Relaxed structures: amorphous Sr0.6Y0.4O1.2 on GaN

The learned potential PET-MAD made the insulator by melting and quenching. DFT then relaxed each cell, the stacks only partly.

A periodic stack with two interfaces, and hydrogen caps where the channel is cut (Ga120H18N120O63Sr27Y18), relaxed in r2SCAN:
366
Lattice="9.5674 5.5237 0 -9.5674 5.5237 0 0 0 48.6338" pbc="T T T"
Ga -4.782 8.283 0.422
Ga 1.572 8.273 0.487
N 0.012 1.923 0.553
N -4.733 4.589 0.602
N -1.634 4.606 0.607
N 1.623 4.566 0.638
N 6.383 7.284 0.611
N -1.562 10.133 0.593
N -7.998 4.617 0.667
N 4.724 4.618 0.673
N -6.352 7.277 0.671
N 0.004 7.28 0.695
N -3.122 7.439 0.68
N 3.186 7.358 0.715
Ga -3.174 1.832 2.543
Ga -0.009 1.868 2.514
Ga -1.604 4.589 2.542
Ga 7.977 4.608 2.544
Ga -7.981 4.638 2.629
Ga -4.771 4.601 2.551
Ga 1.597 4.595 2.565
Ga 4.779 4.634 2.625
Ga -6.402 7.345 2.624
Ga -0.027 7.334 2.641
Ga -3.159 7.358 2.627
Ga 3.215 7.351 2.648
N 0 0 3.237
N -4.784 2.762 3.237
N -1.595 2.762 3.237
N 1.595 2.762 3.237
N 4.784 2.762 3.237
N -6.378 5.524 3.237
N -3.189 5.524 3.237
N 0 5.524 3.237
N 3.189 5.524 3.237
N 6.378 5.524 3.237
N -1.595 8.286 3.237
N 1.595 8.286 3.237
Ga 0 0 5.194
Ga -4.784 2.762 5.194
Ga -1.595 2.762 5.194
Ga 1.595 2.762 5.194
Ga 4.784 2.762 5.194
Ga -6.378 5.524 5.194
Ga -3.189 5.524 5.194
Ga 0 5.524 5.194
Ga 3.189 5.524 5.194
Ga 6.378 5.524 5.194
Ga -1.595 8.286 5.194
Ga 1.595 8.286 5.194
N -3.189 1.841 5.835
N 0 1.841 5.835
N 3.189 1.841 5.835
N -7.973 4.603 5.835
N -4.784 4.603 5.835
N -1.595 4.603 5.835
N 1.595 4.603 5.835
N 4.784 4.603 5.835
N 7.973 4.603 5.835
N -3.189 7.365 5.835
N 0 7.365 5.835
N 3.189 7.365 5.835
Ga -3.189 1.841 7.792
Ga 0 1.841 7.792
Ga 3.189 1.841 7.792
Ga -7.973 4.603 7.792
Ga -4.784 4.603 7.792
Ga -1.595 4.603 7.792
Ga 1.595 4.603 7.792
Ga 4.784 4.603 7.792
Ga 7.973 4.603 7.792
Ga -3.189 7.365 7.792
Ga 0 7.365 7.792
Ga 3.189 7.365 7.792
N 0 0 8.432
N -4.784 2.762 8.432
N -1.595 2.762 8.432
N 1.595 2.762 8.432
N 4.784 2.762 8.432
N -6.378 5.524 8.432
N -3.189 5.524 8.432
N 0 5.524 8.432
N 3.189 5.524 8.432
N 6.378 5.524 8.432
N -1.595 8.286 8.432
N 1.595 8.286 8.432
Ga 0 0 10.389
Ga -4.784 2.762 10.389
Ga -1.595 2.762 10.389
Ga 1.595 2.762 10.389
Ga 4.784 2.762 10.389
Ga -6.378 5.524 10.389
Ga -3.189 5.524 10.389
Ga 0 5.524 10.389
Ga 3.189 5.524 10.389
Ga 6.378 5.524 10.389
Ga -1.595 8.286 10.389
Ga 1.595 8.286 10.389
N -3.189 1.841 11.029
N 0 1.841 11.029
N 3.189 1.841 11.029
N -7.973 4.603 11.029
N -4.784 4.603 11.029
N -1.595 4.603 11.029
N 1.595 4.603 11.029
N 4.784 4.603 11.029
N 7.973 4.603 11.029
N -3.189 7.365 11.029
N 0 7.365 11.029
N 3.189 7.365 11.029
H -3.189 1.841 12.049
H 0 1.841 12.049
H 3.189 1.841 12.049
H -7.973 4.603 12.049
H -1.595 4.603 12.049
H 4.784 4.603 12.049
H -3.189 7.365 12.049
H 0 7.365 12.049
H 3.189 7.365 12.049
H -3.189 1.841 16.009
H 0 1.841 16.009
H 3.189 1.841 16.009
H -7.973 4.603 16.009
H -1.595 4.603 16.009
H 4.784 4.603 16.009
H -3.189 7.365 16.009
H 0 7.365 16.009
H 3.189 7.365 16.009
N -3.189 1.841 17.029
N 0 1.841 17.029
N 3.189 1.841 17.029
N -7.973 4.603 17.029
N -4.784 4.603 17.029
N -1.595 4.603 17.029
N 1.595 4.603 17.029
N 4.784 4.603 17.029
N 7.973 4.603 17.029
N -3.189 7.365 17.029
N 0 7.365 17.029
N 3.189 7.365 17.029
Ga 0 0 17.669
Ga -4.784 2.762 17.669
Ga -1.595 2.762 17.669
Ga 1.595 2.762 17.669
Ga 4.784 2.762 17.669
Ga -6.378 5.524 17.669
Ga -3.189 5.524 17.669
Ga 0 5.524 17.669
Ga 3.189 5.524 17.669
Ga 6.378 5.524 17.669
Ga -1.595 8.286 17.669
Ga 1.595 8.286 17.669
N 0 0 19.626
N -4.784 2.762 19.626
N -1.595 2.762 19.626
N 1.595 2.762 19.626
N 4.784 2.762 19.626
N -6.378 5.524 19.626
N -3.189 5.524 19.626
N 0 5.524 19.626
N 3.189 5.524 19.626
N 6.378 5.524 19.626
N -1.595 8.286 19.626
N 1.595 8.286 19.626
Ga -3.189 1.841 20.266
Ga 0 1.841 20.266
Ga 3.189 1.841 20.266
Ga -7.973 4.603 20.266
Ga -4.784 4.603 20.266
Ga -1.595 4.603 20.266
Ga 1.595 4.603 20.266
Ga 4.784 4.603 20.266
Ga 7.973 4.603 20.266
Ga -3.189 7.365 20.266
Ga 0 7.365 20.266
Ga 3.189 7.365 20.266
N -3.189 1.841 22.223
N 0 1.841 22.223
N 3.189 1.841 22.223
N -7.973 4.603 22.223
N -4.784 4.603 22.223
N -1.595 4.603 22.223
N 1.595 4.603 22.223
N 4.784 4.603 22.223
N 7.973 4.603 22.223
N -3.189 7.365 22.223
N 0 7.365 22.223
N 3.189 7.365 22.223
Ga 0 0 22.863
Ga -4.784 2.762 22.863
Ga -1.595 2.762 22.863
Ga 1.595 2.762 22.863
Ga 4.784 2.762 22.863
Ga -6.378 5.524 22.863
Ga -3.189 5.524 22.863
Ga 0 5.524 22.863
Ga 3.189 5.524 22.863
Ga 6.378 5.524 22.863
Ga -1.595 8.286 22.863
Ga 1.595 8.286 22.863
N 0 0 24.82
N -4.784 2.762 24.82
N -1.595 2.762 24.82
N 1.595 2.762 24.82
N 4.784 2.762 24.82
N -6.378 5.524 24.82
N -3.189 5.524 24.82
N 0 5.524 24.82
N 3.189 5.524 24.82
N 6.378 5.524 24.82
N -1.595 8.286 24.82
N 1.595 8.286 24.82
Ga 0.025 1.842 25.447
Ga -7.986 4.637 25.425
Ga -0.027 7.336 25.447
Ga -6.385 7.35 25.448
Ga 3.225 7.359 25.433
Ga -4.782 4.605 25.495
Ga -1.612 4.631 25.461
Ga 1.594 4.603 25.516
Ga 4.774 4.62 25.472
Ga 7.97 4.604 25.504
Ga 6.364 7.337 25.458
Ga -3.164 7.367 25.458
N 0.05 1.909 27.405
N -4.795 4.612 27.421
N -1.705 4.639 27.431
N 4.705 4.615 27.44
N 7.969 4.611 27.431
N -6.35 7.292 27.4
N 0.02 7.271 27.416
N 6.396 7.267 27.428
N -3.108 7.438 27.409
N 3.259 7.436 27.389
N 1.496 10.163 27.377
N 1.594 4.602 27.458
Ga 1.593 8.291 27.592
Ga -1.608 2.77 27.708
Ga -4.767 8.267 27.784
Ga -0.086 0.078 28.137
Ga -4.68 2.793 28.14
Ga -6.42 5.444 28.1
Ga 1.687 2.772 28.153
Ga -0.043 5.408 28.193
Ga 6.352 5.401 28.213
Ga -3.298 5.63 28.182
Ga 3.133 5.611 28.159
Ga -1.486 8.327 28.174
O -6.773 4.953 29.829
O -0.327 0.552 29.889
O 2.17 2.62 29.9
O -4.121 2.922 29.871
O -0.335 4.926 29.922
O 6.166 4.888 29.947
O 2.913 6.122 29.878
O -3.8 6.209 29.853
O -0.898 8.405 29.889
Sr 1.526 8.198 30.771
Sr -1.606 2.865 31.199
Y -4.922 4.604 31.156
Y -8.018 6.343 31.175
Sr 1.724 4.601 31.304
Sr 4.826 2.789 31.447
Y 8.028 4.635 31.373
Sr -1.625 6.493 31.428
Sr 4.844 6.54 31.491
O 0.64 10.032 32.216
O -2.991 4.558 32.25
O 7.216 6.459 32.344
O 3.464 8.571 32.324
O -6.06 6.358 32.386
O -2.577 8.515 32.443
O 0.679 6.637 32.63
O 0.781 2.523 32.67
O 3.827 4.612 32.706
Y 1.766 8.363 33.89
Sr -4.448 4.911 34.242
Y 2.036 1.33 34.252
Sr 0.601 4.586 34.34
Sr -2.019 1.458 34.654
Y 3.982 4.893 34.82
Sr -2.156 8.431 34.786
O 2.61 6.575 35.044
O -6.966 4.775 35.06
O 2.815 3.08 35.358
O -3.455 3.259 35.537
O 6.081 5.066 35.518
O 0.137 8.526 35.521
O 0.358 1.133 35.561
O -3.196 6.387 35.679
O -0.416 4.436 36.476
Y 0.965 10.171 36.703
Sr 4.182 7.894 36.893
Sr 0.928 6.539 37.007
Y -2.605 4.582 37.114
Sr -4.684 7.722 37.125
Sr 0.869 2.536 37.548
O 2.142 8.78 37.841
Sr 6.89 5.816 37.923
O 3.239 5.833 38.034
O -0.219 0.255 38.255
O -3.317 2.711 38.282
O 5.87 3.811 38.623
O -3.748 5.978 38.609
O 3.111 2.353 38.8
O -0.044 6.328 39.206
Y 3.917 4.451 39.531
Sr 2.159 7.384 39.724
Sr -2.097 7.791 39.775
Y -5.413 6.312 40.091
Sr 0.03 0.488 40.678
Sr -3.412 2.784 40.658
O -0.943 2.913 40.847
Y -0.101 4.906 40.856
O 4.829 6.059 40.888
O 2.073 4.736 41.069
O -7.235 6.037 41.368
O -4.457 7.824 41.377
O -1.228 9.565 41.466
O -4.608 4.768 41.602
O -1.354 6.485 41.797
O 1.802 8.304 41.854
Sr 6.165 4.541 42.411
Sr 2.737 2.664 42.546
Sr 3.076 6.374 42.7
Y -6.584 4.443 42.816
Y -3.351 6.281 42.787
Y -0.153 8.197 42.8
O 6.674 6.21 44.136
O -5.686 6.345 44.135
O -2.427 8.019 44.136
O -2.434 4.94 44.223
O 3.816 8.208 44.167
O 1.08 9.997 44.201
O 1.036 2.701 44.294
O 3.8 4.571 44.281
Sr -1.45 2.704 44.445
O 0.723 6.566 44.36
Sr -1.436 10.162 45.445
Y 1.706 4.532 45.479
Y 4.94 6.348 45.519
Y -7.781 6.386 45.461
Y -1.34 6.395 45.544
Sr -4.383 4.388 45.647
Sr -4.602 8.167 45.635
Sr 2.024 8.26 45.84
O -2.141 2.862 46.674
O 0.135 0.29 46.761
O 2.332 2.75 46.791
O 6.073 4.904 46.81
O -6.49 5.177 46.783
O 0.037 5.194 46.802
O 3.009 5.759 46.765
O -3.265 6.208 46.828
O -0.931 8.213 46.817
O 4.478 8.018 46.875
Ga -1.668 2.776 48.4
Ga 1.685 2.746 48.535
Ga 0.003 0.077 48.553
Ga -6.356 5.435 48.568
Ga 0.008 5.42 48.61
Ga 6.356 5.441 48.561
Ga -3.168 5.608 48.569
Ga 3.144 5.551 48.57
Ga 4.808 8.234 48.623
Ga -1.491 8.296 48.551

A periodic stack with two interfaces, and hydrogen caps where the channel is cut (Ga120H18N120O63Sr27Y18), relaxed in r2SCAN:
366
Lattice="9.5674 5.5237 0 -9.5674 5.5237 0 0 0 49.1949" pbc="T T T"
Ga 1.588 8.292 0.344
Ga -1.594 2.728 0.6
N -4.774 4.628 0.624
N 1.631 4.621 0.595
N 4.736 4.601 0.609
N -6.419 7.325 0.574
N 0.013 7.306 0.635
N -3.174 7.393 0.58
N 3.241 7.415 0.614
N -1.606 10.109 0.64
N 1.533 10.154 0.61
N 0.036 1.844 0.714
N -1.578 4.607 0.661
N 6.372 7.307 0.732
Ga 1.603 4.604 2.533
Ga 4.77 4.594 2.547
Ga -6.38 7.363 2.526
Ga -3.193 7.381 2.535
Ga 0.048 1.823 2.649
Ga -7.978 4.632 2.593
Ga -4.785 4.615 2.559
Ga -1.593 4.65 2.628
Ga -0.021 7.348 2.6
Ga 3.212 7.354 2.599
Ga -1.598 10.122 2.562
Ga 6.344 7.334 2.668
N 0 0 3.237
N -4.784 2.762 3.237
N -1.595 2.762 3.237
N 1.595 2.762 3.237
N 4.784 2.762 3.237
N -6.378 5.524 3.237
N -3.189 5.524 3.237
N 0 5.524 3.237
N 3.189 5.524 3.237
N 6.378 5.524 3.237
N -1.595 8.286 3.237
N 1.595 8.286 3.237
Ga 0 0 5.194
Ga -4.784 2.762 5.194
Ga -1.595 2.762 5.194
Ga 1.595 2.762 5.194
Ga 4.784 2.762 5.194
Ga -6.378 5.524 5.194
Ga -3.189 5.524 5.194
Ga 0 5.524 5.194
Ga 3.189 5.524 5.194
Ga 6.378 5.524 5.194
Ga -1.595 8.286 5.194
Ga 1.595 8.286 5.194
N -3.189 1.841 5.834
N 0 1.841 5.834
N 3.189 1.841 5.834
N -7.973 4.603 5.834
N -4.784 4.603 5.834
N -1.595 4.603 5.834
N 1.595 4.603 5.834
N 4.784 4.603 5.834
N 7.973 4.603 5.834
N -3.189 7.365 5.834
N 0 7.365 5.834
N 3.189 7.365 5.834
Ga -3.189 1.841 7.791
Ga 0 1.841 7.791
Ga 3.189 1.841 7.791
Ga -7.973 4.603 7.791
Ga -4.784 4.603 7.791
Ga -1.595 4.603 7.791
Ga 1.595 4.603 7.791
Ga 4.784 4.603 7.791
Ga 7.973 4.603 7.791
Ga -3.189 7.365 7.791
Ga 0 7.365 7.791
Ga 3.189 7.365 7.791
N 0 0 8.432
N -4.784 2.762 8.432
N -1.595 2.762 8.432
N 1.595 2.762 8.432
N 4.784 2.762 8.432
N -6.378 5.524 8.432
N -3.189 5.524 8.432
N 0 5.524 8.432
N 3.189 5.524 8.432
N 6.378 5.524 8.432
N -1.595 8.286 8.432
N 1.595 8.286 8.432
Ga 0 0 10.389
Ga -4.784 2.762 10.389
Ga -1.595 2.762 10.389
Ga 1.595 2.762 10.389
Ga 4.784 2.762 10.389
Ga -6.378 5.524 10.389
Ga -3.189 5.524 10.389
Ga 0 5.524 10.389
Ga 3.189 5.524 10.389
Ga 6.378 5.524 10.389
Ga -1.595 8.286 10.389
Ga 1.595 8.286 10.389
N -3.189 1.841 11.029
N 0 1.841 11.029
N 3.189 1.841 11.029
N -7.973 4.603 11.029
N -4.784 4.603 11.029
N -1.595 4.603 11.029
N 1.595 4.603 11.029
N 4.784 4.603 11.029
N 7.973 4.603 11.029
N -3.189 7.365 11.029
N 0 7.365 11.029
N 3.189 7.365 11.029
H -3.189 1.841 12.049
H 0 1.841 12.049
H 3.189 1.841 12.049
H -7.973 4.603 12.049
H -1.595 4.603 12.049
H 4.784 4.603 12.049
H -3.189 7.365 12.049
H 0 7.365 12.049
H 3.189 7.365 12.049
H -3.189 1.841 16.009
H 0 1.841 16.009
H 3.189 1.841 16.009
H -7.973 4.603 16.009
H -1.595 4.603 16.009
H 4.784 4.603 16.009
H -3.189 7.365 16.009
H 0 7.365 16.009
H 3.189 7.365 16.009
N -3.189 1.841 17.029
N 0 1.841 17.029
N 3.189 1.841 17.029
N -7.973 4.603 17.029
N -4.784 4.603 17.029
N -1.595 4.603 17.029
N 1.595 4.603 17.029
N 4.784 4.603 17.029
N 7.973 4.603 17.029
N -3.189 7.365 17.029
N 0 7.365 17.029
N 3.189 7.365 17.029
Ga 0 0 17.669
Ga -4.784 2.762 17.669
Ga -1.595 2.762 17.669
Ga 1.595 2.762 17.669
Ga 4.784 2.762 17.669
Ga -6.378 5.524 17.669
Ga -3.189 5.524 17.669
Ga 0 5.524 17.669
Ga 3.189 5.524 17.669
Ga 6.378 5.524 17.669
Ga -1.595 8.286 17.669
Ga 1.595 8.286 17.669
N 0 0 19.626
N -4.784 2.762 19.626
N -1.595 2.762 19.626
N 1.595 2.762 19.626
N 4.784 2.762 19.626
N -6.378 5.524 19.626
N -3.189 5.524 19.626
N 0 5.524 19.626
N 3.189 5.524 19.626
N 6.378 5.524 19.626
N -1.595 8.286 19.626
N 1.595 8.286 19.626
Ga -3.189 1.841 20.266
Ga 0 1.841 20.266
Ga 3.189 1.841 20.266
Ga -7.973 4.603 20.266
Ga -4.784 4.603 20.266
Ga -1.595 4.603 20.266
Ga 1.595 4.603 20.266
Ga 4.784 4.603 20.266
Ga 7.973 4.603 20.266
Ga -3.189 7.365 20.266
Ga 0 7.365 20.266
Ga 3.189 7.365 20.266
N -3.189 1.841 22.223
N 0 1.841 22.223
N 3.189 1.841 22.223
N -7.973 4.603 22.223
N -4.784 4.603 22.223
N -1.595 4.603 22.223
N 1.595 4.603 22.223
N 4.784 4.603 22.223
N 7.973 4.603 22.223
N -3.189 7.365 22.223
N 0 7.365 22.223
N 3.189 7.365 22.223
Ga 0 0 22.863
Ga -4.784 2.762 22.863
Ga -1.595 2.762 22.863
Ga 1.595 2.762 22.863
Ga 4.784 2.762 22.863
Ga -6.378 5.524 22.863
Ga -3.189 5.524 22.863
Ga 0 5.524 22.863
Ga 3.189 5.524 22.863
Ga 6.378 5.524 22.863
Ga -1.595 8.286 22.863
Ga 1.595 8.286 22.863
N 0 0 24.82
N -4.784 2.762 24.82
N -1.595 2.762 24.82
N 1.595 2.762 24.82
N 4.784 2.762 24.82
N -6.378 5.524 24.82
N -3.189 5.524 24.82
N 0 5.524 24.82
N 3.189 5.524 24.82
N 6.378 5.524 24.82
N -1.595 8.286 24.82
N 1.595 8.286 24.82
Ga -0.017 1.857 25.422
Ga 3.206 1.856 25.434
Ga -7.972 4.608 25.39
Ga -0.007 7.347 25.38
Ga 3.217 7.332 25.439
Ga -4.795 4.605 25.507
Ga -1.592 4.6 25.516
Ga 1.592 4.593 25.502
Ga 4.791 4.594 25.509
Ga 7.973 4.635 25.489
Ga -3.214 7.342 25.483
Ga -3.191 1.861 25.563
N -0.056 1.846 27.326
N -0.013 7.362 27.329
N 1.586 10.047 27.343
N -1.577 4.616 27.449
N 4.839 4.557 27.435
N 3.168 7.225 27.387
N -6.311 7.401 27.352
N 1.566 4.505 27.46
N -4.896 4.638 27.461
N -3.166 7.312 27.471
N -3.235 1.913 27.555
N 8.034 4.654 27.568
Ga 1.618 8.206 27.694
Ga -1.592 8.286 27.78
Ga 0.155 0.097 28.044
Ga 1.591 2.604 27.957
Ga -6.515 5.606 27.999
Ga 0.021 5.526 28.142
Ga -1.549 2.8 28.196
Ga -3.215 5.424 28.183
Ga 3.198 5.359 28.152
Ga 6.337 5.564 28.207
Ga -4.746 8.261 28.198
Ga 4.617 8.325 28.189
O -7.955 6.395 29.244
O 0.188 6.128 29.824
O -3.287 4.941 29.911
O 3.169 5.021 29.917
O 3.973 8.347 29.885
O -1.118 2.75 29.974
O 6.201 5.563 30.006
O -4.719 8.015 29.988
Sr -3.415 2.275 30.94
Sr 2.19 6.894 31.038
Y 4.867 4.358 31.251
Sr -1.296 4.957 31.263
Sr -4.974 5.895 31.392
Sr 0.989 2.095 31.485
O 3.842 5.916 32.764
O 3.302 2.048 32.895
O 6.33 4.274 32.941
O 0.149 3.791 33.041
O -3.054 5.677 32.973
O 0.807 7.602 33.004
O -5.917 4.315 33.214
O 0.441 0.728 33.337
O -2.868 2.314 33.299
Sr -0.746 9.666 33.893
Y 2.611 8.107 34.088
Sr 2.45 4.124 34.178
Y -3.826 4.081 34.275
Y 5.652 5.95 34.264
Y -7.125 6.02 34.322
Sr -0.609 5.965 34.269
Sr -3.836 7.809 34.26
Y -0.925 2.276 34.432
O 4.441 7.755 35.307
O -1.889 4.129 35.431
O 7.708 5.917 35.385
O 1.646 9.573 35.419
O 4.714 4.277 35.599
O -1.721 7.782 35.598
O -5.067 6.012 35.673
O 1.654 2.154 35.789
O 1.347 5.752 35.804
Sr 0.384 7.816 37.048
Sr -5.897 4.023 37.125
Sr 3.556 6.007 37.105
Y 3.556 2.159 37.206
Sr -2.781 5.786 37.156
Sr 6.765 4.424 37.284
Sr 0.327 0.638 37.507
Y 0.608 4.25 37.476
O 2.662 3.933 38.16
O -0.433 2.674 38.338
O -0.668 5.851 38.423
O -6.805 5.979 38.376
O -4.099 7.681 38.431
O -0.568 9.503 38.475
O 2.682 7.896 38.6
O -4.054 4.118 38.734
O 5.263 5.941 38.759
Y -5.018 5.834 39.949
Sr -1.707 7.716 39.923
Sr -1.772 3.871 40.025
Y 4.528 7.668 39.978
Sr 4.327 4.073 40.053
Sr 1.437 9.412 40.124
O -5.92 4.087 41.012
O -3.042 5.879 41.003
O -5.666 7.491 41.32
O 3.665 6.092 41.455
O -0.103 8.255 41.722
O -3.369 2.26 41.878
O 6.464 4.178 41.865
O -0.17 3.794 42.093
Sr 1.72 2.209 42.368
Sr 1.088 6.03 42.35
Sr -3.655 7.428 42.639
O -0.22 0.766 42.651
Y 5.359 5.762 42.843
Sr -4.638 4.095 43.008
Y -1.003 9.823 43.003
Y -1.606 2.453 43.196
O 6.888 6.287 44.533
O -4.726 6.203 44.578
O -2.655 8.623 44.646
O 2.375 2.81 44.672
O 4.219 5.004 44.659
O 0.921 6.191 44.706
O -2.393 3.888 44.764
O 0.161 9.837 44.889
O 4.011 8.438 44.972
Y 4.614 2.841 45.271
Sr -1.51 6.495 45.686
Sr 1.68 8.211 45.759
Y 1.846 4.628 45.939
Sr -8.038 6.375 45.916
Y 4.971 6.613 46.003
Y 7.874 4.59 46.115
Y -4.631 4.626 46.155
Sr -1.518 3.217 46.823
O 4.537 2.684 47.307
O 1.237 2.86 47.295
O -6.496 5.026 47.298
O -0.026 5.281 47.251
O -2.969 5.396 47.348
O 3.095 5.97 47.26
O -1.124 8.353 47.331
O -0.381 0.428 47.362
O -4.113 2.789 47.433
O 6.252 5.454 47.369
Ga 1.581 2.782 49.071
Ga 4.747 2.754 49.084
Ga -6.395 5.482 49.085
Ga 0.037 5.475 49.05
Ga -3.171 5.553 49.137
Ga 3.195 5.568 49.069
Ga 9.476 5.574 49.109
Ga -1.552 8.283 49.092
Ga -4.686 2.799 49.164
Ga 6.356 5.473 49.171
